Relaxed structures: amorphous Ge37Si28Sb5Se30

A learned potential made each cell by melting and quenching, and DFT then relaxed it at 0 K.

A cell of the glass, with its volume free (Ge37Sb4Se30Si28), relaxed in r2SCAN+rVV10:
99
Lattice="13.502 0 0 0 13.502 0 0 0 13.502" pbc="T T T"
Si 9.06 10.027 0.05
Se 0.21 10.899 0.149
Ge 10.774 8.368 0.169
Ge 12.519 13.044 0.354
Se 1.099 1.058 0.578
Si 5.181 9.109 0.853
Se 10.148 2.494 1.148
Sb 6.939 13.194 1.248
Se 4.301 2.461 1.262
Ge 9.559 6.638 1.432
Se 4.321 11.14 1.404
Ge 12.617 4.171 1.485
Si 12.501 9.438 1.463
Se 1.153 5.681 1.742
Ge 4.988 5.448 2.157
Ge 9.144 0.71 2.366
Ge 8.929 10.086 2.446
Ge 0.472 2.368 2.56
Ge 11.29 13.066 2.566
Si 5.308 1.073 2.808
Se 7.16 4.149 2.832
Ge 0.185 7.749 2.84
Ge 5.803 7.776 2.78
Ge 10.927 5.297 2.88
Si 8.198 7.877 2.952
Ge 11.239 10.679 3.108
Ge 7.424 11.646 3.426
Si 1.599 4.329 3.643
Ge 5.047 11.097 3.685
Se 2.087 8.698 3.813
Si 12.78 0.799 4.018
Se 4.011 13.244 4.103
Ge 9.223 4.095 4.28
Ge 6.376 2.478 4.444
Se 3.647 5.061 4.433
Si 12.232 6.59 4.358
Se 0.865 12.672 4.467
Ge 8.683 1.63 4.57
Ge 5.097 8.833 4.94
Si 8.801 7.77 5.206
Ge 13.478 4.736 5.414
Ge 8.343 12.786 5.385
Si 11.624 10.443 5.465
Ge 12.429 2.41 5.846
Ge 2.863 7.319 5.802
Ge 11.108 8.119 5.854
Ge 8.637 5.584 6.123
Se 7.261 9.185 6.182
Si 0.088 11.493 6.277
Se 2.557 1.718 6.418
Se 10.316 12.024 6.517
Se 6.316 12.576 6.649
Si 6.088 3.312 6.763
Se 1.862 10.164 6.972
Sb 6.263 5.938 7.228
Ge 0.705 6.047 7.405
Si 0.503 1.458 7.487
Si 10.3 4.961 7.733
Sb 10.626 2.391 7.818
Si 4.029 2.772 7.807
Ge 11.885 6.781 7.793
Ge 7.85 2.15 7.954
Se 13.307 12.875 8.094
Si 7.192 13.444 8.524
Se 3.457 4.797 8.7
Si 1.346 9.823 9.199
Se 9.067 8.76 9.288
Si 1.181 4.699 9.409
Se 2.739 8.012 9.519
Se 12.554 10.094 9.547
Se 8.904 12.366 9.495
Ge 7.746 6.71 9.629
Si 11.281 8.142 9.642
Ge 0.635 2.348 9.746
Si 9.333 4.968 9.813
Si 4.45 1.832 9.853
Se 5.375 13.25 9.936
Si 7.88 3.168 10.114
Se 5.872 9.907 10.746
Se 2.359 11.228 10.709
Se 2.516 1.424 10.96
Si 5.735 3.311 11.134
Si 3.677 9.389 11.131
Se 9.164 1.84 11.556
Ge 7.963 12.93 11.688
Ge 1.281 5.035 11.845
Ge 10.683 5.156 11.766
Si 11.656 7.305 11.759
Ge 6.987 6.646 12.02
Ge 12.893 1.578 12.14
Se 0.353 7.284 12.298
Sb 4.693 5.323 12.415
Si 12.614 3.95 12.567
Se 10.085 11.82 12.612
Ge 6.947 9.022 12.734
Si 8.715 5.371 13.108
Se 3.386 8.282 13.145
Ge 6.111 2.021 13.192
Si 8.3 3.093 13.429

A cell of the glass, with its volume free (Ge37Sb6Se30Si28), relaxed in r2SCAN+rVV10:
101
Lattice="13.5421 0 0 0 13.5421 0 0 0 13.5421" pbc="T T T"
Sb 11.539 5.468 0.058
Ge 2.476 1.418 0.336
Ge 12.084 11.353 0.524
Si 6.42 8.249 0.601
Si 8.991 0.075 0.671
Se 6.352 3.093 0.686
Si 11.337 0.097 0.831
Se 8.023 6.624 0.789
Se 1.941 10.284 1.068
Ge 0.948 3.093 1.306
Se 10 3.692 1.396
Se 6.523 10.376 1.464
Se 4.575 7.399 1.647
Ge 3.871 13.483 1.79
Sb 1.899 5.471 2.081
Si 12.963 6.117 2.289
Si 10.4 8.827 2.266
Si 13.461 10.431 2.26
Ge 5.182 1.911 2.442
Ge 4.33 10.927 2.573
Se 8.167 13.215 2.781
Si 8.926 7.034 2.858
Si 11.944 0.55 3.11
Ge 12.599 8.349 3.083
Ge 13.208 2.528 3.307
Ge 4.001 3.889 3.291
Se 10.199 10.854 3.342
Si 9.831 4.796 3.391
Ge 7.098 1.533 3.817
Si 5.458 7.108 3.759
Ge 13.443 12.234 3.848
Si 12.087 4.619 3.906
Se 2.162 13.296 3.923
Se 5.927 5.006 4.298
Se 7.434 8.115 4.284
Ge 8.864 2.947 4.635
Se 3.704 8.245 4.791
Ge 10.57 1.077 5.023
Ge 1.252 1.734 5.069
Se 6.297 11.722 5.157
Ge 3.356 2.895 5.424
Si 12.617 8.632 5.513
Ge 9.013 10.382 5.503
Ge 6.714 0.506 6.029
Se 13.454 10.783 6.047
Se 12.184 4.799 6.24
Ge 9.97 12.594 6.432
Se 10.614 8.477 6.462
Ge 4.431 1.097 6.747
Se 7.947 3.576 6.742
Ge 11.705 2.363 6.835
Ge 9.395 5.621 6.769
Ge 0.581 6.886 6.84
Si 4.481 8.694 6.894
Si 5.377 10.92 7.097
Se 3.398 12.185 7.12
Si 0.259 1.421 7.318
Sb 2.579 4.671 7.262
Se 5.95 7.12 7.615
Ge 8.591 0.603 7.738
Ge 11.716 11.471 7.821
Se 2.479 8.705 8.099
Ge 10.21 2.226 8.813
Ge 1.605 2.708 8.838
Si 4.482 5.741 8.753
Se 8.251 9.468 8.829
Ge 13.009 13.254 8.843
Se 12.938 7.016 8.979
Ge 3.749 1.508 9.062
Si 6.665 11.096 9.106
Se 9.322 6.049 9.161
Si 3.493 12.699 9.43
Ge 7.713 13.144 9.706
Se 6.127 4.552 9.835
Ge 10.3 10.41 9.79
Si 3.07 7.28 9.885
Ge 10.525 4.229 10.245
Ge 1.307 12.628 10.245
Si 11.352 0.663 10.369
Si 0.985 6.285 10.446
Si 5.056 2.679 10.605
Ge 4.823 11.117 10.645
Si 9.753 12.504 10.832
Ge 1.128 3.902 10.999
Se 0.817 10.352 10.951
Ge 6.484 0.898 11.387
Se 10.798 8.704 11.517
Se 8.528 3.62 11.768
Sb 3.742 8.921 11.844
Se 6.228 8.062 11.901
Ge 0.969 0.163 12.435
Sb 3.43 3.508 12.43
Se 4.988 12.81 12.413
Si 12.329 1.241 12.499
Se 0.446 7.077 12.519
Sb 8.409 11.456 12.842
Si 13.091 3.441 12.867
Si 7.889 1.839 13.048
Si 0.636 11.396 12.983
Ge 2.784 6.232 13.18
Si 10.363 9.807 13.533

A cell of the glass, with its volume free (Ge37Sb4Se30Si28), relaxed in r2SCAN+rVV10:
99
Lattice="13.6052 0 0 0 13.6052 0 0 0 13.6052" pbc="T T T"
Ge 12.195 10.303 0.125
Ge 0.836 0.274 0.325
Ge 0.782 11.428 0.255
Ge 5.644 11.956 0.262
Ge 6.682 5.444 0.372
Si 12.231 1.028 0.471
Se 0.015 4.642 0.682
Ge 4.43 0.471 0.858
Si 8.973 5.26 0.868
Se 9.996 7.272 0.941
Se 7.959 11.999 0.858
Si 8.775 0.531 0.96
Si 11.911 3.182 1.218
Ge 4.468 10.216 1.77
Se 10.793 13.37 1.754
Si 5.774 2.162 1.913
Ge 2.361 0.827 2.146
Ge 1.968 7.37 2.198
Ge 2.184 11.007 2.197
Ge 5.588 5.909 2.534
Ge 12.022 9.636 2.549
Si 0.959 5.198 2.706
Si 7.896 1.75 2.763
Si 4.277 7.924 2.828
Ge 8.837 4.011 2.933
Se 7.811 9.141 2.918
Ge 11.019 7.438 3.085
Ge 2.242 3.172 3.249
Si 4.6 3.787 3.224
Ge 0.777 9.285 3.247
Se 13.369 13.049 3.371
Ge 11.146 3.549 3.472
Se 5.28 11.691 3.551
Ge 12.481 5.567 3.896
Ge 2.239 12.746 3.978
Ge 7.525 5.673 4.174
Ge 8.993 7.71 4.488
Si 6.342 9.936 4.471
Sb 11.001 11.236 4.465
Se 7.774 0.307 4.608
Si 13.387 0.881 5.124
Se 4.74 8.375 5.056
Ge 11.224 1.89 5.274
Si 9.874 13.542 5.424
Si 1.336 2.613 5.482
Si 5.099 3.669 5.528
Se 0.787 9.31 5.672
Si 9.402 9.655 5.907
Se 4.966 1.445 6.116
Se 7.134 4.424 6.18
Se 12.508 6.081 6.195
Si 12.818 10.861 6.299
Se 3.503 5.1 6.437
Se 7.387 10.683 6.365
Si 2.834 1.511 6.949
Si 0.133 12.987 6.853
Ge 13.516 4.026 6.973
Se 2.335 12.928 7.546
Ge 11.571 2.664 7.613
Ge 10.178 12.749 7.772
Sb 10.921 10.108 8.003
Ge 12.282 0.435 8.366
Ge 3.225 4.705 8.794
Se 7.175 8.156 8.752
Se 3.015 2.328 9.075
Ge 0.802 4.942 9.079
Se 8.258 4.427 9.425
Se 13.48 7.151 9.432
Se 4.962 11.194 9.479
Si 10.329 3.424 9.616
Se 3.477 8.076 9.63
Se 6.777 0.456 9.729
Si 8.894 13.243 9.757
Si 5.474 9.072 10.062
Ge 8.191 6.645 10.336
Se 12.937 10.923 10.29
Ge 13.4 1.003 10.451
Ge 4.148 6.049 10.718
Se 10.128 7.996 10.804
Si 9.807 1.454 10.868
Se 9.195 11.349 11.057
Sb 0.428 3.436 11.216
Si 12.062 6.84 11.209
Ge 5.508 12.694 11.294
Ge 11.603 4.476 11.389
Sb 1.751 11.075 11.408
Se 4.921 2.949 11.638
Ge 1.777 0.148 11.654
Si 11.369 11.712 11.82
Si 11.637 0.469 11.939
Ge 6.309 6.588 11.906
Si 4.041 0.877 12.092
Se 5.99 8.917 12.281
Se 2.739 5.778 12.66
Si 8.687 2.09 12.808
Se 13.044 7.981 13.096
Si 10.263 3.79 13.289
Ge 2.151 8.094 13.252
Ge 6.522 3.09 13.413

A cell of the glass, with its volume free (Ge37Sb6Se30Si28), relaxed in r2SCAN+rVV10:
101
Lattice="13.6064 0 0 0 13.6064 0 0 0 13.6064" pbc="T T T"
Se 10.743 0.306 0.095
Se 5.176 9.909 0.132
Si 3.353 11.347 0.207
Se 5.178 5.261 0.303
Se 0.361 5.881 0.267
Se 1.686 9.808 0.36
Ge 7.35 11.596 0.532
Ge 12.289 12.076 0.738
Se 8.543 9.484 1.158
Se 10.896 4.21 1.437
Sb 0.558 0.263 1.468
Se 6.315 2.049 1.715
Ge 8.209 5.401 1.972
Se 3.698 12.558 2.074
Se 2.089 3.218 2.303
Ge 3.095 5.577 2.309
Ge 5.958 11.944 2.694
Si 11.641 10.98 2.858
Se 5.302 8.217 3.15
Si 9.778 9.532 3.094
Ge 6.798 3.754 3.315
Se 11.016 7.633 3.372
Se 0.103 10.121 3.377
Ge 11.984 3.318 3.465
Se 0.668 6.495 3.523
Ge 12.703 0.98 3.614
Se 9.012 13.146 3.561
Si 0.598 4.23 3.659
Ge 9.275 6.127 4.085
Ge 4.661 4.76 4.225
Si 6.035 10.109 4.22
Si 11.196 12.812 4.202
Se 5.659 0.079 4.398
Ge 8.28 9.652 5.008
Ge 8.154 2.658 5.063
Ge 10.252 4.044 5.095
Ge 5.649 6.835 5.082
Sb 1.272 0.974 5.198
Si 7.73 0.294 5.345
Se 2.516 11.086 5.311
Si 7.928 7.358 5.619
Ge 0.735 9.447 5.685
Ge 1.661 7.02 5.79
Se 1.076 3.612 5.859
Ge 4.655 10.391 6.171
Ge 3.639 3.891 6.394
Ge 11.267 11.873 6.394
Se 3.961 1.556 6.841
Se 6.852 3.51 6.876
Si 9.159 10.85 6.91
Sb 4.158 7.938 6.98
Se 11.332 7.061 7.267
Si 13.145 10.707 7.41
Ge 10.782 4.622 7.499
Ge 7.709 12.655 7.493
Ge 0.16 0.56 7.577
Si 7.953 6.95 7.882
Se 9.964 1.692 7.99
Si 11.475 13.585 8.004
Ge 8.36 4.69 8.282
Sb 0.807 6.207 8.388
Sb 5.283 11.737 8.371
Sb 1.632 12.062 8.361
Si 3.121 4.894 8.609
Si 5.931 7.518 8.79
Si 9.883 7.622 8.944
Si 9.739 9.888 8.975
Ge 3.928 1.012 9.246
Ge 12.617 4.234 9.155
Ge 0.395 2.228 9.295
Ge 8.339 0.468 9.452
Ge 11.99 10.496 9.528
Ge 6.234 1.807 9.838
Si 2.578 2.977 9.779
Si 4.948 5.698 9.92
Ge 6.128 9.615 9.904
Ge 6.791 4.148 10.092
Si 11.507 12.8 10.218
Se 2.836 9.187 10.322
Ge 1.053 7.55 10.691
Se 8.328 10.208 10.801
Ge 1.157 12.411 11.03
Ge 13.251 0.706 11.058
Si 10.243 6.743 11.141
Si 11.402 4.673 11.259
Si 12.837 9.069 11.262
Se 9.82 3.007 11.548
Ge 9.377 12.782 11.517
Si 4.68 8.799 11.691
Se 2.14 3.582 11.987
Se 3.33 12.726 12.006
Si 8 4.295 12.097
Si 4.273 6.444 12.099
Se 5.749 1.446 12.204
Si 1.947 5.871 12.19
Se 8.313 6.542 12.381
Se 11.193 8.245 12.58
Ge 0.032 10.861 12.595
Ge 12.801 1.651 13.261
Si 12.5 4.144 13.306
Si 6.419 3.233 13.416

A cell of the glass, with its volume free (Ge37Sb4Se30Si28), relaxed in r2SCAN+rVV10:
99
Lattice="13.5389 0 0 0 13.5389 0 0 0 13.5389" pbc="T T T"
Se 5.865 0.72 0.042
Ge 11.496 0.29 0.089
Si 11.262 9.772 0.13
Ge 1.691 8.95 0.406
Si 0.913 11.222 0.76
Ge 10.894 2.554 0.913
Se 8.911 6.012 0.993
Si 12.198 11.747 1.005
Si 7.314 4.191 1.234
Si 7.818 0.245 1.273
Ge 3.739 1.744 1.304
Ge 6.794 7.774 1.281
Se 3.965 9.634 1.33
Ge 12.596 6.353 1.567
Ge 10.714 7.941 1.553
Ge 8.719 2.369 1.943
Ge 8.018 9.822 1.966
Ge 1.234 7.297 2.095
Si 12.341 4.009 2.207
Sb 3.116 5.551 2.174
Se 0.749 2.825 2.367
Se 1.548 12.258 2.736
Se 11.002 11.873 3.032
Ge 5.352 6.695 3.075
Si 6.32 4.508 3.316
Ge 3.413 10.931 3.252
Se 4.78 2.737 3.412
Sb 7.745 12.128 3.391
Se 9.51 8.661 3.49
Se 5.062 12.681 3.652
Ge 12.054 0.337 4.066
Si 9.363 2.997 4.18
Ge 2.312 3.864 4.186
Se 11.171 4.424 4.164
Si 1.371 8.149 4.25
Se 12.905 9.215 4.209
Si 3.226 9.385 5.005
Se 7.782 4.412 5.102
Se 2.424 0.848 5.34
Se 9.818 1.001 5.348
Si 4.87 7.673 5.281
Se 1.228 6.333 5.662
Si 4.508 0.023 5.872
Se 6.14 1.511 6.162
Se 6.949 8.008 6.214
Se 12.691 12.386 6.199
Si 13.218 10.063 6.283
Si 3.307 6.555 6.665
Se 13.364 3.428 6.813
Ge 1.957 9.981 6.906
Si 1.048 0 6.987
Se 11.305 7.126 7.029
Se 3.656 4.461 7.512
Se 4.563 12.163 7.692
Ge 10.724 1.089 7.914
Ge 9.63 10.515 7.931
Ge 11.766 9.278 8.008
Si 2.269 11.933 8.148
Si 13.352 1.493 8.235
Si 1.505 4.05 8.196
Ge 2.988 8.272 8.303
Ge 6.951 0.681 8.421
Se 8.823 2.642 8.634
Ge 6.911 7.965 8.679
Ge 11.335 5.57 8.866
Se 6.581 5.635 9.308
Ge 10.462 12.453 9.269
Se 1.769 2.189 9.423
Ge 5.009 9.329 9.356
Se 0.458 5.634 9.559
Si 8.921 8.933 9.683
Se 5.194 1.779 9.852
Ge 12.744 13.151 9.88
Ge 13.311 9.269 10.03
Si 1.526 7.659 10.05
Ge 0.994 11.466 10.215
Ge 10.37 7.237 10.636
Sb 6.369 11.666 10.702
Ge 8.748 13.083 10.926
Ge 8.782 1.983 10.992
Se 12.457 3.143 11.193
Si 6.958 5.945 11.545
Si 7.86 9.733 11.62
Ge 6.477 2.365 11.709
Ge 4.378 9.064 11.705
Si 12.88 0.957 11.821
Si 12.007 8.434 11.902
Si 9.231 5.697 12.146
Ge 10.315 3.463 12.243
Ge 2.628 7.396 12.186
Si 6.426 8.061 12.417
Ge 2.09 12.095 12.378
Se 1.526 0.905 12.622
Se 12.959 6.433 12.705
Ge 5.788 4.352 12.897
Ge 4.55 11.399 12.934
Si 9.302 12.864 13.234
Sb 3.211 4.042 13.298
Si 9.093 10.545 13.434

A cell of the glass, with its volume free (Ge37Sb6Se30Si28), relaxed in r2SCAN+rVV10:
101
Lattice="13.8105 0 0 0 13.8105 0 0 0 13.8105" pbc="T T T"
Ge 12.859 3.968 0.116
Ge 8.365 13.122 0.076
Ge 8.748 6.951 0.231
Si 0.65 9.359 0.417
Se 5.111 0.968 0.54
Se 8.391 2.991 0.484
Se 5.286 5.151 0.56
Ge 8.401 9.405 0.703
Se 2.54 3.324 0.949
Si 2.013 12.612 1.013
Se 0.342 0.423 1.17
Si 7.278 1.055 1.298
Se 1.071 7.362 1.427
Sb 9.922 11.555 1.487
Ge 11.402 4.288 2.102
Se 1.031 10.852 2.113
Si 9.489 5.773 2.193
Ge 3.934 13.542 2.252
Se 5.348 11.653 2.701
Se 11.277 8.969 3.236
Se 7.687 4.839 3.278
Se 11.667 0.813 3.462
Si 7.597 0.88 3.647
Se 4.695 3.309 3.825
Se 12.707 5.778 3.754
Ge 8.793 12.548 3.752
Si 10.622 6.891 3.911
Si 10.87 2.852 3.958
Ge 3.893 1.115 4.338
Si 8.541 2.982 4.408
Se 7.32 8.621 4.619
Ge 4.404 10.907 4.802
Se 2.177 11.727 5.072
Ge 4.742 8.419 5.185
Si 8.531 10.643 5.192
Si 5.964 0.491 5.268
Si 10.807 9.951 5.253
Ge 10.595 13.421 5.27
Se 0.742 3.278 5.384
Se 12.244 11.681 5.442
Ge 12.316 4.052 5.501
Ge 4.092 4.869 5.759
Ge 0.021 1.053 6.01
Ge 2.393 0.11 6.068
Si 10.072 6.765 6.254
Ge 5.688 12.247 6.402
Si 7.779 3.565 6.577
Si 7.819 7.358 6.647
Si 6.408 5.472 6.837
Se 11.448 8.493 6.886
Ge 6.309 1.836 7.234
Ge 7.773 11.32 7.317
Se 4.004 2.868 7.433
Ge 10.448 0.722 7.582
Se 4.806 9.254 7.646
Sb 11.316 5.032 7.831
Se 2.154 6.634 7.844
Se 3.999 13.293 7.908
Ge 9.465 3.029 8.174
Ge 7.22 9.113 8.235
Ge 12.774 1.256 8.391
Se 13.681 12.797 8.473
Si 9.378 12.551 8.61
Se 1.783 10.183 8.703
Si 5.658 5.64 9.109
Ge 4.004 7.448 9.11
Se 10.703 10.755 9.266
Si 4.024 4.008 9.491
Sb 1.526 4.781 9.563
Ge 2.232 12.448 9.571
Ge 6.334 1.264 9.672
Ge 9.177 6.704 9.875
Se 13.176 7.914 10.071
Si 12.557 11.716 10.215
Ge 8.01 3.021 10.266
Ge 8.045 13.411 10.328
Si 0.347 9.936 10.469
Ge 7.644 8.534 10.552
Si 7.35 5.321 10.699
Si 12.686 1.627 10.867
Se 1.119 1.979 11.476
Se 4.487 2.841 11.472
Ge 3.401 8.094 11.452
Sb 11.414 3.883 11.704
Ge 2.197 5.953 11.884
Si 9.595 0.178 12.046
Ge 10.183 6.384 12.124
Ge 5.766 8.143 12.123
Ge 8.524 10.271 12.121
Si 9.322 2.451 12.224
Sb 12.064 13.276 12.244
Ge 12.332 7.518 12.284
Si 1.852 9.848 12.278
Sb 6.499 12.12 12.272
Se 2.727 11.984 12.708
Si 6.742 6.122 12.875
Si 3.622 4.377 13.008
Ge 0.23 6.109 13.363
Se 12.28 9.565 13.49
Si 0.794 2.3 13.744
Ge 6.093 9.956 13.783
